Relaxed crystal structures

PbTa2O6 (C2/c), relaxed in HSE06:
{"group": "C2/c", "cell": {"a": 17.377, "b": 4.891, "c": 5.602, "beta": 91.43}, "sites": [["Pb", "4e", 0, 0.2483, 0.25], ["Ta", "8f", 0.171, 0.2444, 0.6646], ["O", "8f", 0.0754, 0.0882, 0.6007], ["O", "8f", 0.1441, 0.4647, 0.9228], ["O", "8f", 0.2193, 0.0565, 0.3564]]}
